Relaxed structures from a DFT study of these cases:
- Br in place of one Pt atom 2.3 Å below the Pt(111) surface
- Br in place of one Pt atom 4.6 Å below the Pt(111) surface

They can include metastable forms, forms that only their symmetry keeps from distorting, and reference structures, such as a clean host or a free molecule. Many lattices were held, and may come from another functional. Learned potentials proposed many of the starting structures, and made any amorphous part.

A slab (1 Br and 41 Pt atoms), relaxed in rev-vdW-DF2 with the first 14 atoms held:
42
Lattice="7.3901 0 0 -3.695 6.4 0 0 0 24.9" pbc="T T F"
Pt 4.223 0.61 5.5
Pt -0.528 1.524 5.5
Pt 2.111 2.438 5.5
Pt 4.751 3.352 5.5
Pt 0 4.267 5.5
Pt 2.639 5.181 5.5
Pt -2.112 6.095 5.5
Pt 5.807 0.305 7.781
Pt 1.056 1.219 7.781
Pt 3.695 2.133 7.781
Pt -1.056 3.048 7.781
Pt 1.584 3.962 7.781
Pt 4.223 4.876 7.781
Pt -0.528 5.79 7.781
Pt 2.644 0.913 10.049
Pt 0.535 2.754 10.05
Pt 0.001 0.003 10.052
Pt 5.28 1.832 10.053
Pt 3.171 3.667 10.058
Pt -1.574 4.57 10.054
Pt 1.056 5.49 10.063
Pt 4.237 0.611 12.337
Pt -0.522 1.533 12.311
Pt 2.114 2.445 12.312
Pt 4.76 3.372 12.321
Pt -2.101 6.108 12.325
Pt 0.016 4.283 12.356
Pt 2.652 5.19 12.352
Pt 5.793 0.268 14.638
Pt 1.044 1.258 14.594
Pt 3.695 2.142 14.553
Pt -1.045 3.057 14.588
Pt 4.272 4.893 14.613
Pt 1.581 4.003 14.656
Pt -0.48 5.8 14.657
Pt 2.686 0.933 16.834
Pt 5.267 1.796 16.813
Pt 3.165 3.645 16.827
Pt 0.561 2.653 16.877
Pt -1.669 4.638 16.889
Pt 3.641 6.369 16.854
Br -0.05 4.219 18.725

A slab (1 Br and 41 Pt atoms), relaxed in rev-vdW-DF2 with the first 14 atoms held:
42
Lattice="7.3901 0 0 -3.695 6.4 0 0 0 24.9" pbc="T T F"
Pt 4.223 0.61 5.5
Pt -0.528 1.524 5.5
Pt 2.111 2.438 5.5
Pt 4.751 3.352 5.5
Pt 0 4.267 5.5
Pt 2.639 5.181 5.5
Pt -2.112 6.095 5.5
Pt 5.807 0.305 7.781
Pt 1.056 1.219 7.781
Pt 3.695 2.133 7.781
Pt -1.056 3.048 7.781
Pt 1.584 3.962 7.781
Pt 4.223 4.876 7.781
Pt -0.528 5.79 7.781
Pt 2.642 0.926 10.042
Pt 5.288 1.82 10.041
Pt 1.044 5.482 10.041
Pt 0.528 2.743 10.064
Pt 3.168 3.66 10.061
Pt -1.586 4.57 10.061
Pt -3.692 6.398 10.061
Pt 4.225 0.609 12.302
Pt -0.523 1.512 12.333
Pt 2.121 2.446 12.334
Pt 4.749 3.354 12.328
Pt -0.011 4.27 12.332
Pt 2.643 5.182 12.326
Pt -2.111 6.092 12.328
Pt 5.799 0.317 14.6
Pt 1.077 1.235 14.606
Pt 3.694 2.114 14.601
Pt -1.043 3.023 14.605
Pt 1.563 3.968 14.603
Pt -0.507 5.794 14.601
Br 4.222 4.869 14.929
Pt 2.635 0.891 16.921
Pt 5.272 1.844 16.92
Pt 0.534 2.74 16.949
Pt 1.085 5.483 16.92
Pt -0.014 0.059 17.016
Pt 3.13 3.604 17.019
Pt -1.514 4.556 17.016

A slab (1 Br and 41 Pt atoms), relaxed in rev-vdW-DF2 with the first 14 atoms held:
42
Lattice="7.3901 0 0 -3.695 6.4 0 0 0 24.9" pbc="T T F"
Pt 4.223 0.61 5.5
Pt -0.528 1.524 5.5
Pt 2.111 2.438 5.5
Pt 4.751 3.352 5.5
Pt 0 4.267 5.5
Pt 2.639 5.181 5.5
Pt -2.112 6.095 5.5
Pt 5.807 0.305 7.781
Pt 1.056 1.219 7.781
Pt 3.695 2.133 7.781
Pt -1.056 3.048 7.781
Pt 1.584 3.962 7.781
Pt 4.223 4.876 7.781
Pt -0.528 5.79 7.781
Pt 2.642 0.928 10.039
Pt 5.286 1.825 10.047
Pt 1.048 5.486 10.046
Pt 0.003 0.006 10.061
Pt 0.529 2.747 10.064
Pt 3.174 3.665 10.06
Pt -1.583 4.571 10.064
Pt 4.219 0.619 12.305
Pt -0.524 1.525 12.342
Pt 2.134 2.452 12.323
Pt 4.754 3.37 12.347
Pt -0.003 4.266 12.337
Pt 2.643 5.187 12.326
Pt -2.104 6.096 12.321
Pt 5.772 0.326 14.606
Pt 1.115 1.252 14.607
Pt 3.723 2.13 14.608
Pt -1.066 3.038 14.617
Pt 1.557 3.933 14.61
Pt -0.502 5.764 14.602
Br 4.134 5.121 14.916
Pt 2.658 0.861 16.928
Pt 5.291 1.817 16.93
Pt 1.093 5.452 16.935
Pt 0.539 2.707 16.953
Pt 3.152 3.576 16.983
Pt -1.514 4.526 16.995
Pt 0 0.019 17.103

A slab (1 Br and 41 Pt atoms), relaxed in rev-vdW-DF2 with the first 14 atoms held:
42
Lattice="7.3901 0 0 -3.695 6.4 0 0 0 24.9" pbc="T T F"
Pt 4.223 0.61 5.5
Pt -0.528 1.524 5.5
Pt 2.111 2.438 5.5
Pt 4.751 3.352 5.5
Pt 0 4.267 5.5
Pt 2.639 5.181 5.5
Pt -2.112 6.095 5.5
Pt 5.807 0.305 7.781
Pt 1.056 1.219 7.781
Pt 3.695 2.133 7.781
Pt -1.056 3.048 7.781
Pt 1.584 3.962 7.781
Pt 4.223 4.876 7.781
Pt -0.528 5.79 7.781
Pt 2.647 0.927 10.062
Pt 5.278 1.831 10.057
Pt 0.512 2.743 10.062
Pt 3.171 3.655 10.058
Pt -1.587 4.569 10.057
Pt 1.056 5.485 10.053
Pt 3.701 6.385 10.062
Pt 4.202 0.595 12.336
Pt -0.529 1.505 12.336
Pt 2.093 2.447 12.337
Pt 0.021 4.258 12.336
Pt 2.634 5.205 12.337
Pt -2.098 6.105 12.335
Br 4.75 3.35 12.644
Pt 5.785 0.328 14.632
Pt 1.051 1.222 14.634
Pt 1.605 3.969 14.632
Pt -0.542 5.768 14.631
Pt 3.658 2.099 14.706
Pt -1.013 3.041 14.705
Pt 4.203 4.926 14.705
Pt 1.049 5.491 16.938
Pt 7.381 0.01 16.965
Pt 2.631 0.917 16.965
Pt 5.275 1.833 16.991
Pt 0.525 2.749 16.964
Pt 3.159 3.662 16.991
Pt -1.59 4.582 16.991
